Relaxed structures from a DFT study of CH2CHC adsorbed on Ru(10-15)

They can include metastable forms and reference structures, such as a clean host or a free molecule. Learned potentials proposed many of the starting structures, and made any amorphous part.

A slab (C3H3Ru80), relaxed in rev-vdW-DF2 with the first 40 atoms held:
86
Lattice="12.5651 0 0 -1.1695 10.7792 0 0 0 22.5" pbc="T T F"
Ru 6.883 0.747 6
Ru 6.591 3.442 6
Ru 6.299 6.136 6
Ru 6.006 8.831 6
Ru 0.308 0.034 6.134
Ru 0.016 2.728 6.134
Ru -0.276 5.423 6.134
Ru -0.569 8.118 6.134
Ru 4.544 1.856 6.804
Ru 4.252 4.551 6.804
Ru 3.96 7.246 6.804
Ru 3.667 9.941 6.804
Ru 10.535 1.143 6.937
Ru 10.242 3.838 6.937
Ru 9.95 6.533 6.937
Ru 9.657 9.227 6.937
Ru 2.498 0.271 7.607
Ru 2.205 2.966 7.607
Ru 1.913 5.661 7.607
Ru 1.621 8.355 7.607
Ru 8.196 2.252 7.741
Ru 7.903 4.947 7.741
Ru 7.611 7.642 7.741
Ru 7.318 10.337 7.741
Ru 0.159 1.381 8.411
Ru -0.134 4.075 8.411
Ru -0.426 6.77 8.411
Ru -0.718 9.465 8.411
Ru 6.149 0.667 8.544
Ru 5.857 3.362 8.544
Ru 5.564 6.057 8.544
Ru 5.272 8.752 8.544
Ru 10.385 2.49 9.214
Ru 10.092 5.185 9.214
Ru 9.8 7.88 9.214
Ru 9.508 10.574 9.214
Ru 3.81 1.777 9.348
Ru 3.518 4.471 9.348
Ru 3.225 7.166 9.348
Ru 2.933 9.861 9.348
Ru 8.331 0.911 10
Ru 8.059 3.592 10.021
Ru 7.761 6.293 10.007
Ru 7.473 8.991 10.024
Ru 1.767 0.187 10.113
Ru 1.476 2.891 10.106
Ru 1.183 5.584 10.114
Ru 0.889 8.278 10.119
Ru 6.001 2.014 10.796
Ru 5.701 4.718 10.796
Ru 5.41 7.396 10.797
Ru 5.129 10.103 10.797
Ru 11.674 3.989 10.947
Ru 11.382 6.686 10.934
Ru 11.088 9.391 10.938
Ru 11.999 1.297 10.954
Ru 3.925 0.423 11.639
Ru 3.637 3.132 11.64
Ru 3.346 5.82 11.635
Ru 3.052 8.504 11.64
Ru 9.331 5.096 11.739
Ru 9.039 7.787 11.739
Ru 8.776 10.444 11.744
Ru 9.653 2.44 11.798
Ru 1.636 1.546 12.312
Ru 1.294 4.226 12.324
Ru 0.981 6.933 12.323
Ru 0.692 9.625 12.342
Ru 7.226 3.547 12.478
Ru 6.968 6.209 12.472
Ru 6.651 8.867 12.472
Ru 7.485 0.805 12.587
Ru 12.25 0.011 13.146
Ru 11.991 2.68 13.119
Ru 11.599 5.361 13.085
Ru 11.304 8.029 13.083
C 9.362 1.004 13.219
Ru 5.301 1.945 13.233
Ru 5.016 4.636 13.234
Ru 4.726 7.323 13.234
Ru 4.42 10.013 13.233
C 10.177 0.462 14.268
C 11.333 1.173 14.764
H 8.637 10.368 14.816
H 11.171 2.308 14.864
H 11.8 0.82 15.691

A slab (C3H3Ru80), relaxed in rev-vdW-DF2 with the first 40 atoms held:
86
Lattice="12.5651 0 0 -1.1695 10.7792 0 0 0 22.5" pbc="T T F"
Ru 6.883 0.747 6
Ru 6.591 3.442 6
Ru 6.299 6.136 6
Ru 6.006 8.831 6
Ru 0.308 0.034 6.134
Ru 0.016 2.728 6.134
Ru -0.276 5.423 6.134
Ru -0.569 8.118 6.134
Ru 4.544 1.856 6.804
Ru 4.252 4.551 6.804
Ru 3.96 7.246 6.804
Ru 3.667 9.941 6.804
Ru 10.535 1.143 6.937
Ru 10.242 3.838 6.937
Ru 9.95 6.533 6.937
Ru 9.657 9.227 6.937
Ru 2.498 0.271 7.607
Ru 2.205 2.966 7.607
Ru 1.913 5.661 7.607
Ru 1.621 8.355 7.607
Ru 8.196 2.252 7.741
Ru 7.903 4.947 7.741
Ru 7.611 7.642 7.741
Ru 7.318 10.337 7.741
Ru 0.159 1.381 8.411
Ru -0.134 4.075 8.411
Ru -0.426 6.77 8.411
Ru -0.718 9.465 8.411
Ru 6.149 0.667 8.544
Ru 5.857 3.362 8.544
Ru 5.564 6.057 8.544
Ru 5.272 8.752 8.544
Ru 10.385 2.49 9.214
Ru 10.092 5.185 9.214
Ru 9.8 7.88 9.214
Ru 9.508 10.574 9.214
Ru 3.81 1.777 9.348
Ru 3.518 4.471 9.348
Ru 3.225 7.166 9.348
Ru 2.933 9.861 9.348
Ru 8.347 0.906 10.006
Ru 8.048 3.597 10.012
Ru 7.74 6.292 9.993
Ru 7.465 8.991 10.014
Ru 1.766 0.193 10.117
Ru 1.478 2.886 10.115
Ru 1.183 5.585 10.116
Ru 0.888 8.275 10.118
Ru 5.993 2.007 10.799
Ru 5.716 4.72 10.805
Ru 5.424 7.399 10.806
Ru 5.118 10.107 10.796
Ru 11.968 1.305 10.939
Ru 11.678 4 10.945
Ru 11.402 6.685 10.937
Ru 11.101 9.366 10.95
Ru 3.93 0.432 11.638
Ru 3.644 3.115 11.646
Ru 3.344 5.816 11.639
Ru 9.625 2.413 11.739
Ru 9.366 5.054 11.732
Ru 9.059 7.86 11.731
Ru 3.049 8.51 11.652
Ru 8.752 10.494 11.738
Ru 1.571 1.536 12.327
Ru 1.293 4.23 12.328
Ru 1.006 6.92 12.339
Ru 0.705 9.627 12.335
Ru 7.56 0.823 12.472
Ru 7.238 3.48 12.477
Ru 6.647 8.938 12.476
Ru 6.964 6.21 12.6
Ru 11.897 2.661 13.091
Ru 11.636 5.323 13.123
Ru 11.008 10.752 13.09
Ru 5.316 1.937 13.238
Ru 5.025 4.634 13.234
C 8.916 6.427 13.179
Ru 4.735 7.333 13.235
Ru 11.341 8.065 13.151
Ru 4.433 10.027 13.231
C 9.868 6.607 14.259
H 10.204 5.69 14.811
C 10.129 7.882 14.894
H 9.328 8.629 14.868
H 10.721 7.865 15.815

A slab (C3H3Ru80), relaxed in rev-vdW-DF2 with the first 40 atoms held:
86
Lattice="12.5651 0 0 -1.1695 10.7792 0 0 0 22.5" pbc="T T F"
Ru 6.883 0.747 6
Ru 6.591 3.442 6
Ru 6.299 6.136 6
Ru 6.006 8.831 6
Ru 0.308 0.034 6.134
Ru 0.016 2.728 6.134
Ru -0.276 5.423 6.134
Ru -0.569 8.118 6.134
Ru 4.544 1.856 6.804
Ru 4.252 4.551 6.804
Ru 3.96 7.246 6.804
Ru 3.667 9.941 6.804
Ru 10.535 1.143 6.937
Ru 10.242 3.838 6.937
Ru 9.95 6.533 6.937
Ru 9.657 9.227 6.937
Ru 2.498 0.271 7.607
Ru 2.205 2.966 7.607
Ru 1.913 5.661 7.607
Ru 1.621 8.355 7.607
Ru 8.196 2.252 7.741
Ru 7.903 4.947 7.741
Ru 7.611 7.642 7.741
Ru 7.318 10.337 7.741
Ru 0.159 1.381 8.411
Ru -0.134 4.075 8.411
Ru -0.426 6.77 8.411
Ru -0.718 9.465 8.411
Ru 6.149 0.667 8.544
Ru 5.857 3.362 8.544
Ru 5.564 6.057 8.544
Ru 5.272 8.752 8.544
Ru 10.385 2.49 9.214
Ru 10.092 5.185 9.214
Ru 9.8 7.88 9.214
Ru 9.508 10.574 9.214
Ru 3.81 1.777 9.348
Ru 3.518 4.471 9.348
Ru 3.225 7.166 9.348
Ru 2.933 9.861 9.348
Ru 8.353 0.907 10.006
Ru 8.055 3.601 10.009
Ru 7.763 6.297 10.009
Ru 7.471 8.992 10.001
Ru 1.771 0.191 10.114
Ru 1.467 2.885 10.11
Ru 1.176 5.577 10.112
Ru 0.898 8.272 10.119
Ru 6.003 2.02 10.795
Ru 5.7 4.711 10.796
Ru 5.405 7.403 10.807
Ru 5.124 10.101 10.792
Ru 11.963 1.302 10.934
Ru 11.651 3.987 10.898
Ru 11.382 6.684 10.933
Ru 11.09 9.385 10.933
Ru 3.635 3.109 11.642
Ru 3.924 0.425 11.655
Ru 9.629 2.405 11.75
Ru 9.328 5.104 11.75
Ru 3.367 5.819 11.696
Ru 9.041 7.81 11.738
Ru 3.06 8.499 11.653
Ru 8.762 10.493 11.735
Ru 1.569 1.51 12.325
Ru 0.963 6.955 12.334
Ru 0.704 9.616 12.322
Ru 1.3 4.2 12.384
Ru 7.549 0.83 12.467
Ru 7.254 3.519 12.479
Ru 7.017 6.223 12.462
Ru 6.681 8.902 12.465
Ru 11.89 2.658 13.068
Ru 11.562 5.343 13.068
Ru 11.298 8.042 13.078
Ru 11.022 10.742 13.079
Ru 5.343 1.916 13.231
Ru 4.455 10.037 13.228
Ru 5.09 4.615 13.336
Ru 4.785 7.406 13.289
C 2.828 4.824 13.43
C 3.436 4.848 14.71
C 4.365 5.933 14.988
H 3.87 6.975 14.956
H 3.207 4.076 15.453
H 4.959 5.864 15.905

A slab (C3H3Ru80), relaxed in rev-vdW-DF2 with the first 40 atoms held:
86
Lattice="12.5651 0 0 -1.1695 10.7792 0 0 0 22.5" pbc="T T F"
Ru 6.883 0.747 6
Ru 6.591 3.442 6
Ru 6.299 6.136 6
Ru 6.006 8.831 6
Ru 0.308 0.034 6.134
Ru 0.016 2.728 6.134
Ru -0.276 5.423 6.134
Ru -0.569 8.118 6.134
Ru 4.544 1.856 6.804
Ru 4.252 4.551 6.804
Ru 3.96 7.246 6.804
Ru 3.667 9.941 6.804
Ru 10.535 1.143 6.937
Ru 10.242 3.838 6.937
Ru 9.95 6.533 6.937
Ru 9.657 9.227 6.937
Ru 2.498 0.271 7.607
Ru 2.205 2.966 7.607
Ru 1.913 5.661 7.607
Ru 1.621 8.355 7.607
Ru 8.196 2.252 7.741
Ru 7.903 4.947 7.741
Ru 7.611 7.642 7.741
Ru 7.318 10.337 7.741
Ru 0.159 1.381 8.411
Ru -0.134 4.075 8.411
Ru -0.426 6.77 8.411
Ru -0.718 9.465 8.411
Ru 6.149 0.667 8.544
Ru 5.857 3.362 8.544
Ru 5.564 6.057 8.544
Ru 5.272 8.752 8.544
Ru 10.385 2.49 9.214
Ru 10.092 5.185 9.214
Ru 9.8 7.88 9.214
Ru 9.508 10.574 9.214
Ru 3.81 1.777 9.348
Ru 3.518 4.471 9.348
Ru 3.225 7.166 9.348
Ru 2.933 9.861 9.348
Ru 8.336 0.901 10.003
Ru 8.034 3.593 10.006
Ru 7.756 6.295 10.01
Ru 7.475 8.989 10.01
Ru 1.768 0.187 10.111
Ru 1.478 2.884 10.123
Ru 1.187 5.583 10.121
Ru 0.889 8.279 10.111
Ru 5.996 2.014 10.8
Ru 5.708 4.706 10.793
Ru 5.418 7.412 10.808
Ru 5.127 10.092 10.803
Ru 11.974 1.312 10.946
Ru 11.701 3.997 10.915
Ru 11.395 6.684 10.944
Ru 11.087 9.384 10.943
Ru 3.633 3.12 11.635
Ru 3.049 8.503 11.645
Ru 3.925 0.432 11.654
Ru 9.654 2.403 11.72
Ru 9.372 5.116 11.705
Ru 3.339 5.811 11.657
Ru 9.047 7.793 11.735
Ru 8.745 10.496 11.744
Ru 1.607 1.515 12.326
Ru 1.275 4.229 12.338
Ru 1.019 6.943 12.324
Ru 0.694 9.62 12.327
Ru 7.525 0.799 12.473
Ru 6.947 6.213 12.483
Ru 6.685 8.912 12.474
Ru 7.283 3.527 12.615
Ru 11.83 2.681 13.099
Ru 11.549 5.322 13.099
Ru 11.324 8.037 13.085
Ru 11.026 10.754 13.084
Ru 5.299 1.916 13.237
Ru 4.977 4.638 13.231
Ru 4.72 7.338 13.237
Ru 4.431 10.022 13.231
C 10.001 3.825 13.335
C 8.866 3.578 14.223
H 8.133 5.615 14.415
C 7.848 4.548 14.512
H 8.877 2.662 14.826
H 7.171 4.348 15.348
